Relaxed point defects in C2H2NS (P21/c)

Each is one defect in a periodic cell, named by the atoms that it adds and removes. Nearby atoms may have rearranged, and its site needn't be the most stable one. Unless it was free, the lattice is the bulk crystal's, which may come from another functional.

C in place of one N atom (C49H48N23S24, charge -1), loosely relaxed in r2SCAN+rVV10:
144
Lattice="-5.9362 0 9.5152 -6.6498 0 -9.4038 0 -14.5765 0" pbc="T T T"
H -7.259 -7.536 -8.229
C -5.971 -12.013 -8.035
C -6.962 -5.513 -7.898
N -7.464 -6.756 -7.575
C -5.875 -14.374 -7.533
H -6.968 -3.447 -7.205
C -6.822 -11.788 -6.967
C -7.353 -4.45 -7.038
H -7.203 -10.8 -6.739
C -8.318 -7.039 -6.556
N -6.724 -14.102 -6.49
S -4.656 -8.572 -6.329
C -7.208 -12.862 -6.155
C -8.196 -4.714 -6.005
H -6.949 -0.303 -5.859
N -8.663 -5.973 -5.786
N -4.484 -5.953 -5.841
H -4.443 -3.922 -5.401
H -8.532 -3.955 -5.305
H -9.263 -6.141 -4.957
H -5.091 -6.123 -5.015
S -4.016 -12.624 -4.908
S -8.232 -12.706 -4.8
H -5.82 -8.428 -4.448
S -6.796 -2.127 -4.345
H -6.572 -10.619 -4.104
N -6.415 -8.596 -3.615
H -8.039 -14.386 -3.537
H -3.887 -14.353 -3.481
C -6.883 -9.856 -3.397
C -2.674 -9.866 -3.407
S -10.408 -6.016 -3.06
S -6.202 -5.981 -3.11
C -7.824 -1.835 -3.059
C -3.622 -1.802 -3.12
C -6.752 -7.535 -2.834
C -2.582 -7.545 -2.849
N -8.271 -0.558 -2.831
N -4.109 -0.548 -2.822
C -3.517 -10.142 -2.379
H -3.675 -3.857 -2.413
C -7.704 -10.123 -2.347
H -7.958 -3.854 -2.251
C -4.033 -2.848 -2.251
H -8.08 -11.128 -2.19
H -3.878 -11.15 -2.21
C -8.285 -2.827 -2.151
C -9.164 -0.18 -1.877
S -9.724 -13.188 -1.779
N -7.587 -7.82 -1.8
N -3.437 -7.838 -1.834
C -4.964 -0.243 -1.809
S -1.412 -13.234 -1.708
S -5.501 -13.264 -1.536
C -8.082 -9.065 -1.475
C -3.92 -9.09 -1.512
H -3.651 -7.063 -1.18
C -4.889 -2.56 -1.238
C -9.132 -2.457 -1.154
H -7.792 -7.041 -1.149
N -1.07 -1.222 -1.075
N -5.342 -1.297 -1.038
N -9.559 -1.175 -1.026
H -5.261 -3.306 -0.542
H -0.871 -3.202 -0.497
H -9.529 -3.147 -0.415
S -4.909 -9.292 -0.185
S -0.758 -9.268 -0.249
H -5.949 -1.126 -0.212
H -1.672 -1.052 -0.247
H -10.18 -0.977 -0.208
S -9.072 -9.244 -0.145
H -6.708 -13.498 0.318
H -10.791 -13.44 0.347
H -2.374 -13.447 0.314
S -11.893 -5.341 0.296
S -7.673 -5.286 0.282
S -3.509 -5.322 0.255
H -7.448 -11.324 0.631
H -2.975 -11.256 0.707
H -11.601 -11.183 0.851
N -7.325 -13.334 1.134
N -2.979 -13.28 1.139
C -11.44 -13.285 1.193
H -4.782 -7.54 1.245
C -7.788 -12.07 1.341
H -8.942 -7.505 1.271
C -3.39 -12.007 1.373
C -8.697 -5.473 1.586
C -4.513 -5.512 1.573
S -2.897 -1.328 1.586
S -11.257 -1.398 1.732
S -7.063 -1.349 1.687
C -7.662 -14.382 1.929
C -3.403 -14.338 1.876
N -5.001 -6.761 1.893
N -9.173 -6.725 1.916
H -8.806 -3.398 2.235
H -4.554 -3.448 2.262
C -8.614 -11.789 2.377
C -4.256 -11.722 2.379
C -4.917 -4.455 2.433
C -9.139 -4.412 2.421
H -8.988 -10.786 2.538
H -4.587 -10.707 2.562
N -8.511 -14.091 2.947
N -4.284 -14.039 2.868
C -5.854 -7.053 2.911
C -10.041 -7.019 2.92
S -2.242 -8.584 3.115
C -4.732 -12.779 3.197
S -6.399 -8.608 3.185
C -8.996 -12.838 3.26
C -9.992 -4.684 3.443
C -5.762 -4.728 3.461
H -4.531 -0.239 3.507
H -8.729 -0.288 3.597
N -6.218 -5.99 3.677
H -6.116 -3.972 4.155
S -5.787 -12.576 4.476
H -6.82 -6.159 4.506
S -4.369 -1.964 4.979
H -3.32 -8.471 5.057
H -7.55 -8.433 5.069
S -8.548 -2.018 5.086
H -8.259 -10.621 5.411
H -3.96 -10.676 5.465
H -5.667 -14.31 5.915
N -8.156 -8.603 5.894
N -3.92 -8.639 5.886
C -4.352 -9.908 6.126
C -5.344 -1.74 6.313
S -7.961 -5.992 6.399
C -4.304 -7.57 6.631
N -5.861 -0.494 6.592
C -5.211 -10.168 7.147
H -5.301 -3.771 7.093
C -5.692 -2.77 7.23
H -5.554 -11.177 7.341
N -5.17 -7.851 7.638
C -6.713 -0.186 7.609
C -5.656 -9.1 7.972
H -5.4 -7.067 8.276
C -6.507 -2.473 8.275

C in place of one S atom (C49H48N24S23, charge +2, atomic moments summing to 1.2 μB), loosely relaxed in r2SCAN+rVV10:
144
Lattice="-5.9362 0 9.5152 -6.6498 0 -9.4038 0 -14.5765 0" pbc="T T T"
H -7.192 -7.453 -8.242
C -6.048 -12.041 -7.991
C -6.995 -5.408 -7.964
N -7.435 -6.664 -7.606
C -5.941 -14.355 -7.415
H -7.18 -3.318 -7.388
C -7.484 -4.336 -7.173
C -6.878 -11.755 -6.952
H -7.259 -10.752 -6.799
C -8.293 -6.952 -6.592
N -6.781 -14.057 -6.388
C -8.342 -4.604 -6.151
C -7.274 -12.808 -6.084
N -8.718 -5.88 -5.872
S -4.664 -8.216 -5.77
N -4.561 -5.566 -5.848
H -4.563 -3.478 -5.771
H -7.006 -0.26 -5.74
H -8.767 -3.836 -5.513
H -9.351 -6.046 -5.064
H -5.23 -5.785 -5.054
S -8.295 -12.612 -4.776
S -4.127 -12.428 -4.805
C -5.648 -7.592 -4.542
H -5.445 -10.335 -4.378
S -6.929 -2.034 -4.366
N -6.116 -9.893 -3.73
C -6.263 -8.535 -3.715
H -8.116 -14.358 -3.33
H -3.894 -14.267 -3.316
C -2.324 -9.962 -3.22
S -10.491 -5.898 -3.189
C -7.943 -1.826 -3.06
C -3.746 -1.747 -3.113
H -6.564 -11.774 -2.99
C -6.787 -10.719 -2.9
C -2.48 -7.598 -2.87
N -7.104 -8.06 -2.733
H -7.219 -7.048 -2.714
N -8.365 -0.564 -2.699
N -4.156 -0.49 -2.721
H -8.159 -3.906 -2.48
H -3.851 -3.832 -2.506
C -8.436 -2.887 -2.251
C -4.171 -2.821 -2.286
C -3.18 -10.227 -2.197
H -3.459 -11.246 -1.955
C -7.637 -10.223 -1.943
C -7.768 -8.824 -1.809
N -3.317 -7.891 -1.839
C -9.223 -0.264 -1.687
C -4.954 -0.211 -1.658
S -1.274 -13.209 -1.557
C -3.727 -9.149 -1.451
S -9.707 -13.278 -1.375
S -5.368 -13.223 -1.26
H -8.159 -10.9 -1.279
H -3.6 -7.094 -1.238
C -9.294 -2.607 -1.235
C -4.975 -2.552 -1.223
N -1.188 -1.263 -1.119
N -9.665 -1.328 -0.965
N -5.37 -1.283 -0.938
H -1.196 -3.293 -0.704
S -8.705 -8.114 -0.604
H -9.752 -3.365 -0.607
H -5.339 -3.318 -0.547
H -1.775 -1.087 -0.282
S -4.822 -9.32 -0.199
S -0.491 -9.211 -0.12
H -10.266 -1.154 -0.137
H -5.94 -1.107 -0.09
S -3.543 -5.329 0.135
S -7.755 -5.476 0.211
S -11.875 -5.237 0.266
H -2.376 -13.4 0.387
H -10.928 -13.474 0.487
H -6.643 -13.299 0.542
H -11.661 -11.295 0.807
H -2.99 -11.201 0.785
H -7.266 -11.086 0.929
H -4.806 -7.547 1.147
N -2.978 -13.228 1.214
N -11.527 -13.3 1.317
N -7.291 -13.117 1.333
C -3.398 -11.958 1.447
C -4.532 -5.515 1.465
C -7.707 -11.848 1.565
C -8.73 -5.434 1.562
S -2.904 -1.283 1.636
H -8.701 -7.492 1.824
N -5.028 -6.763 1.793
S -11.319 -1.324 1.818
S -7.167 -1.158 1.799
C -3.412 -14.292 1.939
H -8.868 -3.282 1.857
C -7.708 -14.18 2.073
N -9.142 -6.622 2.148
C -9.2 -4.258 2.197
H -4.557 -3.452 2.167
C -4.93 -4.457 2.332
C -4.265 -11.674 2.454
C -8.593 -11.571 2.559
H -4.598 -10.66 2.638
H -8.909 -10.556 2.76
C -5.893 -7.042 2.798
N -4.285 -13.998 2.938
S -6.526 -8.58 3.029
N -8.591 -13.883 3.068
S -2.124 -8.519 3.14
C -10.031 -6.689 3.141
C -10.08 -4.343 3.242
C -4.726 -12.737 3.276
C -9.052 -12.628 3.391
C -5.761 -4.725 3.375
N -6.229 -5.987 3.584
H -4.544 -0.207 3.565
H -8.838 -0.093 3.698
H -6.09 -3.969 4.082
H -6.828 -6.159 4.417
S -5.743 -12.538 4.586
H -3.375 -8.365 4.949
S -4.444 -1.972 4.953
S -8.729 -1.921 5.046
H -7.357 -8.51 5.131
H -3.912 -10.582 5.438
H -7.797 -10.732 5.685
N -3.948 -8.534 5.799
H -5.65 -14.3 5.975
N -7.928 -8.679 5.978
C -4.283 -9.815 6.112
S -8.047 -6.02 6.236
C -5.459 -1.769 6.265
C -4.326 -7.463 6.548
N -5.895 -0.507 6.61
H -5.603 -3.847 6.894
C -5.914 -2.829 7.095
C -5.041 -10.093 7.208
H -5.323 -11.113 7.445
N -5.12 -7.756 7.612
C -6.724 -0.202 7.644
C -5.492 -9.02 8.024
C -6.737 -2.54 8.138
H -5.357 -6.964 8.239

H in place of one C atom (C47H49N24S24, charge +1), loosely relaxed in r2SCAN+rVV10:
144
Lattice="-5.9362 0 9.5152 -6.6498 0 -9.4038 0 -14.5765 0" pbc="T T T"
H -7.22 -7.445 -8.072
C -6.994 -5.403 -7.851
C -5.906 -11.947 -7.84
C -6.132 -14.427 -7.475
N -7.477 -6.64 -7.484
H -7.067 -3.321 -7.246
H -6.484 -10.139 -6.988
C -7.432 -4.32 -7.043
C -6.728 -11.202 -6.929
N -7.153 -14.382 -6.659
C -8.349 -6.898 -6.472
H -7.595 -13.481 -6.388
S -4.52 -8.599 -6.217
C -8.298 -4.558 -6.021
H -7.308 -0.615 -6.045
S -7.964 -11.605 -5.917
N -4.417 -5.972 -5.789
N -8.743 -5.814 -5.757
H -8.679 -3.778 -5.37
H -4.36 -3.946 -5.341
S -4.086 -12.526 -5.085
H -5.016 -6.147 -4.959
H -9.346 -5.973 -4.931
H -5.684 -8.471 -4.323
S -6.851 -1.998 -4.322
H -6.249 -10.674 -3.861
H -3.929 -14.298 -3.598
N -6.301 -8.638 -3.505
C -2.576 -9.91 -3.314
C -3.626 -1.741 -3.257
H -7.933 -14.333 -3.166
C -6.698 -9.909 -3.236
S -6.24 -6.001 -3.114
C -7.904 -1.817 -3.046
S -10.456 -5.979 -2.943
N -4.138 -0.497 -2.948
C -6.733 -7.563 -2.791
C -2.51 -7.585 -2.761
N -8.334 -0.553 -2.677
H -8.066 -3.894 -2.455
H -3.631 -3.798 -2.539
C -4.011 -2.795 -2.381
C -3.421 -10.192 -2.287
C -8.396 -2.882 -2.255
C -7.573 -10.176 -2.23
H -3.786 -11.199 -2.127
H -7.894 -11.187 -2.014
C -5.007 -0.215 -1.944
N -7.595 -7.85 -1.778
S -5.61 -13.246 -1.704
N -3.356 -7.887 -1.738
C -9.223 -0.258 -1.682
S -1.294 -13.322 -1.606
C -8.042 -9.103 -1.422
C -3.837 -9.14 -1.426
C -4.862 -2.524 -1.357
S -9.706 -13.273 -1.332
H -7.847 -7.058 -1.157
C -9.265 -2.612 -1.248
N -1.159 -1.376 -1.158
N -5.349 -1.269 -1.162
H -3.597 -7.105 -1.097
N -9.677 -1.341 -1.004
H -1.148 -3.413 -0.749
H -5.202 -3.279 -0.655
H -9.686 -3.376 -0.602
H -1.8 -1.222 -0.358
H -5.96 -1.104 -0.339
H -10.272 -1.158 -0.173
S -0.601 -9.359 -0.067
S -9.056 -9.289 -0.109
S -4.85 -9.337 -0.112
H -2.581 -13.586 0.151
S -7.73 -5.285 0.24
H -6.558 -13.388 0.312
S -3.599 -5.318 0.252
S -11.904 -5.272 0.354
H -11.001 -13.408 0.613
H -3.116 -11.374 0.572
H -7.119 -11.178 0.74
N -3.154 -13.404 1.001
H -11.214 -11.313 1.045
N -7.13 -13.209 1.159
C -3.48 -12.119 1.274
H -4.778 -7.574 1.283
H -8.924 -7.522 1.287
N -11.667 -13.234 1.395
C -7.534 -11.936 1.399
S -3.098 -1.457 1.457
C -8.696 -5.481 1.583
C -4.598 -5.533 1.573
S -7.102 -1.271 1.564
C -3.515 -14.454 1.796
S -11.17 -1.234 1.751
C -7.564 -14.275 1.885
N -5.031 -6.795 1.917
N -9.148 -6.739 1.928
H -4.74 -3.465 2.224
H -8.761 -3.416 2.257
C -4.232 -11.797 2.371
C -8.404 -11.653 2.406
C -5.05 -4.484 2.417
C -9.106 -4.425 2.443
H -4.522 -10.772 2.567
H -8.734 -10.638 2.589
N -4.249 -14.114 2.893
N -8.424 -13.968 2.893
C -5.855 -7.11 2.951
C -9.968 -7.031 2.969
C -4.659 -12.841 3.236
C -8.898 -12.715 3.201
S -2.209 -8.45 3.248
S -6.331 -8.682 3.258
C -5.864 -4.777 3.465
C -9.932 -4.702 3.486
H -4.484 -0.312 3.546
H -8.698 -0.177 3.513
N -6.254 -6.056 3.71
H -6.252 -4.029 4.149
S -5.609 -12.609 4.587
H -6.831 -6.234 4.554
S -4.372 -2.039 4.944
S -8.559 -1.923 4.941
H -3.345 -8.38 5.124
H -7.47 -8.475 5.155
H -8.15 -10.659 5.503
H -3.966 -10.596 5.478
H -5.594 -14.385 5.98
N -8.068 -8.645 5.988
N -3.931 -8.583 5.961
C -4.328 -9.857 6.185
C -5.386 -1.85 6.257
S -7.911 -6.029 6.477
N -5.839 -0.595 6.608
C -4.317 -7.539 6.741
H -5.504 -3.929 6.886
C -5.837 -2.916 7.079
C -5.134 -10.174 7.236
H -5.451 -11.195 7.413
C -6.7 -0.306 7.618
N -5.149 -7.864 7.773
C -5.562 -9.134 8.096
C -6.687 -2.649 8.106
H -5.386 -7.09 8.422

H in place of one C atom (C47H49N24S24, charge -1), loosely relaxed in r2SCAN+rVV10:
144
Lattice="-5.9362 0 9.5152 -6.6498 0 -9.4038 0 -14.5765 0" pbc="T T T"
H -6.446 -12.422 -8.542
H -7.258 -7.541 -8.22
C -6.943 -5.513 -7.92
C -6.016 -14.19 -7.602
N -7.472 -6.744 -7.591
H -5.867 -11.306 -7.247
H -6.914 -3.444 -7.233
C -7.311 -4.44 -7.062
C -6.728 -11.397 -6.598
C -8.349 -7.004 -6.583
N -6.631 -13.83 -6.455
H -7.207 -10.476 -6.295
S -4.593 -8.591 -6.296
C -7.159 -12.57 -6.07
C -8.16 -4.685 -6.028
N -4.45 -5.967 -5.836
N -8.661 -5.93 -5.808
H -6.752 -0.01 -5.773
H -4.423 -3.934 -5.412
H -8.476 -3.915 -5.332
H -9.273 -6.089 -4.985
H -5.052 -6.143 -5.007
S -8.364 -12.65 -4.822
S -3.904 -12.622 -4.839
H -5.805 -8.496 -4.438
S -6.837 -1.952 -4.428
H -6.555 -10.686 -4.071
N -6.405 -8.659 -3.607
H -3.874 -14.386 -3.471
H -8.144 -14.29 -3.512
C -6.868 -9.919 -3.368
C -2.586 -9.881 -3.331
S -10.441 -6.038 -3.061
S -6.187 -6.04 -3.122
C -3.654 -1.846 -3.139
C -7.853 -1.746 -3.125
C -6.74 -7.591 -2.835
C -2.508 -7.56 -2.78
N -4.121 -0.588 -2.828
N -8.337 -0.493 -2.823
H -3.743 -3.909 -2.458
H -7.912 -3.803 -2.415
C -7.686 -10.173 -2.312
C -3.439 -10.16 -2.311
C -4.092 -2.898 -2.291
C -8.269 -2.793 -2.253
H -8.067 -11.174 -2.146
H -3.807 -11.165 -2.149
S -1.472 -13.25 -1.832
N -7.573 -7.864 -1.798
N -3.357 -7.853 -1.759
C -4.982 -0.28 -1.819
C -9.195 -0.184 -1.814
S -9.782 -13.222 -1.578
S -5.49 -13.295 -1.531
C -8.06 -9.108 -1.451
C -3.855 -9.104 -1.456
C -4.953 -2.61 -1.281
H -7.778 -7.077 -1.155
C -9.104 -2.5 -1.223
H -3.592 -7.072 -1.118
N -5.381 -1.341 -1.069
N -1.084 -1.212 -1.141
N -9.55 -1.234 -1.019
H -5.341 -3.358 -0.597
H -9.458 -3.244 -0.516
H -0.874 -3.185 -0.537
H -1.696 -1.039 -0.319
S -0.533 -9.428 -0.151
S -4.876 -9.293 -0.16
H -5.981 -1.168 -0.239
H -10.152 -1.051 -0.185
S -9.043 -9.277 -0.115
H -11.355 -13.512 0.069
S -7.697 -5.305 0.25
H -6.695 -13.526 0.322
H -2.336 -13.428 0.289
S -11.884 -5.356 0.271
S -3.531 -5.303 0.273
H -7.436 -11.352 0.632
H -2.885 -11.224 0.727
N -11.929 -13.326 0.893
N -7.299 -13.357 1.148
N -2.925 -13.26 1.121
H -8.921 -7.531 1.267
H -4.795 -7.53 1.257
C -7.764 -12.095 1.351
C -3.316 -11.983 1.37
S -2.909 -1.328 1.5
C -8.704 -5.488 1.568
C -4.545 -5.499 1.575
S -7.066 -1.376 1.683
C -3.382 -14.331 1.821
S -11.249 -1.161 1.753
C -7.639 -14.402 1.944
N -9.151 -6.746 1.909
N -5.028 -6.748 1.898
H -8.806 -3.407 2.205
H -4.609 -3.435 2.256
C -8.573 -11.806 2.4
C -4.188 -11.711 2.375
C -9.137 -4.42 2.399
C -4.964 -4.444 2.431
H -8.936 -10.8 2.564
H -4.505 -10.697 2.58
N -4.277 -14.042 2.802
C -5.87 -7.051 2.923
C -10.003 -7.035 2.93
N -8.466 -14.101 2.975
S -2.329 -8.52 3.066
C -4.683 -12.777 3.172
S -6.383 -8.61 3.211
C -8.93 -12.844 3.307
C -9.976 -4.696 3.432
H -4.543 -0.249 3.42
C -5.809 -4.719 3.459
H -8.687 -0.298 3.625
N -6.246 -5.987 3.682
H -6.173 -3.965 4.149
S -5.743 -12.589 4.448
H -6.832 -6.159 4.522
S -4.353 -1.982 4.928
H -3.316 -8.464 5.028
H -7.477 -8.445 5.134
S -8.562 -2.054 5.08
H -3.884 -10.693 5.424
H -8.164 -10.636 5.491
H -5.69 -14.332 5.83
N -3.888 -8.663 5.872
N -8.071 -8.617 5.967
C -4.283 -9.944 6.104
C -5.341 -1.751 6.253
S -7.912 -6.002 6.452
N -5.877 -0.51 6.52
C -4.286 -7.614 6.634
C -5.108 -10.243 7.141
H -5.292 -3.765 7.067
C -5.688 -2.764 7.19
H -5.425 -11.261 7.327
C -6.741 -0.189 7.522
N -5.117 -7.92 7.666
C -5.531 -9.196 8.003
C -6.51 -2.461 8.227
H -5.349 -7.146 8.315

H in place of one N atom (C48H49N23S24, charge +2), loosely relaxed in r2SCAN+rVV10:
144
Lattice="-5.9362 0 9.5152 -6.6498 0 -9.4038 0 -14.5765 0" pbc="T T T"
C -6.028 -12.017 -8.164
H -7.177 -7.476 -8.103
C -7.005 -5.435 -7.801
C -5.924 -14.352 -7.503
N -7.443 -6.699 -7.472
H -7.04 -10.38 -7.277
C -6.846 -11.463 -7.188
H -7.199 -3.361 -7.187
C -7.499 -4.38 -6.983
H -6.633 -14.13 -6.708
C -8.322 -7.009 -6.482
S -4.701 -8.621 -6.439
C -7.474 -12.042 -6.153
C -8.375 -4.675 -5.988
N -4.368 -6.054 -5.832
N -8.765 -5.953 -5.75
H -8.84 -3.927 -5.351
H -4.14 -4.081 -5.236
S -4.342 -12.724 -5.009
S -8.315 -12.487 -4.964
H -4.975 -6.225 -5.009
H -9.371 -6.127 -4.925
H -5.701 -8.404 -4.454
H -6.388 -0.75 -4.538
S -6.672 -2.055 -4.352
H -6.192 -10.605 -4.002
N -6.298 -8.578 -3.623
H -3.884 -14.314 -3.45
C -6.671 -9.859 -3.374
C -2.684 -9.862 -3.446
S -6.225 -5.951 -3.184
C -3.572 -1.757 -3.091
S -10.388 -5.902 -2.958
C -7.743 -1.855 -3.021
H -7.582 -14.365 -2.914
C -6.74 -7.515 -2.898
C -2.577 -7.544 -2.872
N -4.068 -0.503 -2.779
H -8.004 -3.977 -2.643
N -8.094 -0.615 -2.594
C -7.543 -10.149 -2.373
C -3.509 -10.145 -2.403
C -8.291 -2.964 -2.374
H -3.547 -3.807 -2.348
H -3.866 -11.152 -2.231
C -3.923 -2.801 -2.192
H -7.822 -11.169 -2.141
N -7.619 -7.828 -1.906
N -3.425 -7.839 -1.85
C -4.932 -0.223 -1.77
C -9.063 -0.352 -1.653
S -5.596 -13.266 -1.583
S -1.278 -13.269 -1.642
C -8.054 -9.092 -1.563
C -3.91 -9.089 -1.535
S -9.566 -13.382 -1.353
C -9.175 -2.726 -1.35
H -7.885 -7.048 -1.278
H -3.631 -7.066 -1.187
N -1.09 -1.312 -1.153
C -4.746 -2.52 -1.147
N -9.542 -1.469 -1.027
N -5.238 -1.263 -0.957
H -9.629 -3.526 -0.774
H -1.06 -3.347 -0.735
H -5.06 -3.269 -0.426
S -9.083 -9.316 -0.271
H -1.696 -1.147 -0.327
S -4.918 -9.289 -0.221
S -0.735 -9.212 -0.186
H -10.179 -1.322 -0.224
H -5.86 -1.09 -0.141
H -2.471 -13.467 0.214
S -3.501 -5.353 0.236
S -7.708 -5.297 0.188
H -10.922 -13.468 0.409
S -11.908 -5.218 0.424
H -6.668 -13.321 0.464
H -3.282 -11.304 0.49
H -11.583 -11.334 0.593
H -7.376 -11.139 0.899
N -3.078 -13.299 1.041
H -9.002 -7.539 1.136
N -11.557 -13.288 1.214
C -3.581 -12.048 1.222
H -4.807 -7.567 1.189
N -7.293 -13.18 1.275
C -7.764 -11.934 1.529
C -8.666 -5.532 1.537
C -4.519 -5.547 1.543
S -2.737 -1.3 1.656
S -7.111 -1.244 1.666
N -9.186 -6.779 1.816
S -11.248 -1.276 1.822
C -3.374 -14.343 1.86
N -5.016 -6.794 1.85
C -7.676 -14.281 1.979
H -4.55 -3.486 2.248
C -4.406 -11.766 2.266
H -8.589 -3.511 2.337
H -4.802 -10.767 2.41
C -4.917 -4.492 2.413
C -8.685 -11.719 2.513
C -8.993 -4.508 2.468
H -9.072 -10.723 2.7
C -10.016 -7.085 2.848
N -4.223 -14.053 2.883
C -5.859 -7.092 2.875
N -8.579 -14.04 2.97
S -6.432 -8.641 3.13
C -4.747 -12.808 3.171
S -2.185 -8.576 3.201
C -9.131 -12.821 3.285
C -9.801 -4.804 3.519
C -5.743 -4.775 3.454
H -8.789 -0.261 3.6
H -4.414 -0.245 3.555
N -6.193 -6.039 3.668
H -6.086 -4.028 4.163
S -5.716 -12.606 4.516
H -6.794 -6.207 4.499
H -7.572 -8.43 5.022
H -3.431 -8.308 5.033
S -4.263 -1.955 4.975
S -8.578 -1.958 5.056
H -4.246 -10.458 5.282
H -8.267 -10.61 5.366
H -5.57 -14.325 5.944
N -8.175 -8.597 5.852
N -4.035 -8.478 5.859
C -4.526 -9.729 6.036
C -5.314 -1.78 6.264
S -7.932 -5.996 6.396
N -5.791 -0.53 6.592
C -4.333 -7.444 6.687
H -5.428 -3.865 6.891
C -5.333 -10.03 7.087
C -5.762 -2.852 7.084
H -5.728 -11.029 7.224
C -6.656 -0.245 7.603
N -5.161 -7.752 7.722
C -5.674 -8.997 8.001
C -6.61 -2.582 8.113
H -5.357 -6.988 8.394

H in place of one N atom (C48H49N23S24, charge -2), loosely relaxed in r2SCAN+rVV10:
144
Lattice="-5.9362 0 9.5152 -6.6498 0 -9.4038 0 -14.5765 0" pbc="T T T"
H -7.255 -7.584 -8.159
C -6.036 -12.354 -7.973
C -7.018 -5.543 -7.884
C -6.016 -0.233 -7.748
N -7.48 -6.792 -7.527
H -7.055 -3.468 -7.242
H -7.153 -10.882 -6.999
C -7.421 -4.47 -7.044
H -6.825 -0.208 -7.026
C -6.876 -11.934 -6.95
C -8.319 -7.071 -6.49
S -4.583 -8.544 -6.284
C -8.249 -4.728 -5.996
C -7.342 -12.674 -5.868
N -4.504 -5.912 -5.878
N -8.692 -5.994 -5.751
H -6.98 -13.685 -5.721
H -4.562 -3.866 -5.512
H -8.603 -3.96 -5.315
H -5.109 -6.09 -5.053
S -4.098 -12.638 -4.904
H -9.282 -6.161 -4.914
S -8.383 -12.14 -4.653
S -6.879 -1.62 -4.687
H -5.735 -8.444 -4.365
H -6.278 -10.666 -3.864
H -3.905 -14.36 -3.463
H -8.181 -14.005 -3.491
N -6.317 -8.609 -3.526
C -2.588 -9.92 -3.339
C -7.849 -1.51 -3.339
C -6.685 -9.892 -3.223
S -6.234 -5.965 -3.16
C -3.711 -1.826 -3.16
S -10.45 -6.05 -3.025
N -8.34 -0.29 -2.907
C -2.555 -7.58 -2.833
C -6.727 -7.531 -2.813
H -7.849 -3.621 -2.81
N -4.15 -0.563 -2.821
H -3.871 -3.898 -2.527
C -8.217 -2.637 -2.548
C -3.419 -10.193 -2.298
C -4.196 -2.882 -2.342
C -7.496 -10.135 -2.152
H -3.757 -11.205 -2.11
H -7.809 -11.148 -1.926
N -3.4 -7.872 -1.809
N -7.565 -7.798 -1.784
C -5.006 -0.255 -1.81
C -9.153 -0.103 -1.83
S -1.414 -13.213 -1.716
S -5.478 -13.263 -1.491
C -3.842 -9.136 -1.453
C -9.033 -2.46 -1.479
S -9.699 -13.165 -1.383
C -7.971 -9.063 -1.371
C -5.048 -2.594 -1.325
H -3.634 -7.087 -1.175
H -7.819 -7 -1.177
N -5.44 -1.316 -1.081
N -9.478 -1.226 -1.14
N -1.082 -1.203 -1.109
H -9.366 -3.269 -0.836
H -5.456 -3.346 -0.655
H -0.835 -3.176 -0.5
H -10.108 -1.171 -0.298
H -1.696 -1.032 -0.293
H -6.024 -1.14 -0.239
S -0.671 -9.353 -0.138
S -4.826 -9.328 -0.119
S -9.006 -9.21 -0.057
S -3.546 -5.302 0.228
S -7.706 -5.229 0.232
H -2.387 -13.421 0.29
S -11.971 -5.38 0.294
H -6.639 -13.462 0.422
H -10.894 -13.665 0.47
H -11.584 -11.626 0.837
H -7.353 -11.269 0.756
H -2.816 -11.21 0.798
N -2.977 -13.252 1.126
N -7.263 -13.297 1.229
N -11.566 -13.628 1.255
H -8.897 -7.475 1.279
H -4.76 -7.542 1.251
S -11.309 -1.722 1.324
C -7.734 -12.028 1.43
C -3.282 -11.961 1.428
C -8.722 -5.421 1.546
S -3.002 -1.311 1.486
C -4.536 -5.497 1.557
S -7.101 -1.339 1.684
C -3.434 -14.31 1.832
N -4.992 -6.758 1.89
N -9.147 -6.685 1.912
C -7.669 -14.361 1.961
H -8.92 -3.339 2.126
H -4.611 -3.427 2.223
C -9.21 -4.359 2.345
C -8.623 -11.771 2.424
C -4.956 -4.438 2.404
C -4.122 -11.672 2.458
H -8.996 -10.767 2.582
H -4.384 -10.649 2.692
N -8.567 -14.082 2.941
N -4.278 -13.999 2.856
C -10.011 -6.983 2.919
C -5.833 -7.05 2.92
C -4.666 -12.728 3.232
S -6.339 -8.612 3.221
S -2.16 -8.631 3.24
C -9.046 -12.82 3.282
C -5.79 -4.717 3.441
C -10.065 -4.632 3.367
H -4.562 -0.209 3.47
H -8.795 -0.281 3.581
N -6.221 -5.988 3.673
H -6.146 -3.959 4.132
S -5.748 -12.526 4.493
H -6.817 -6.161 4.505
S -4.411 -1.934 4.908
H -7.505 -8.472 5.106
S -8.598 -2.031 5.073
H -3.261 -8.516 5.151
H -8.153 -10.678 5.494
H -3.842 -10.723 5.578
H -5.683 -14.288 5.888
N -8.099 -8.645 5.938
N -3.867 -8.685 5.977
C -4.263 -9.963 6.232
C -5.348 -1.727 6.28
S -7.987 -6.014 6.377
N -5.858 -0.467 6.572
C -4.294 -7.617 6.696
H -5.268 -3.737 7.076
C -5.664 -2.739 7.208
C -5.112 -10.234 7.259
H -5.426 -11.25 7.465
C -6.719 -0.17 7.583
N -5.16 -7.908 7.701
C -5.586 -9.171 8.069
H -5.416 -7.121 8.327
C -6.471 -2.445 8.277
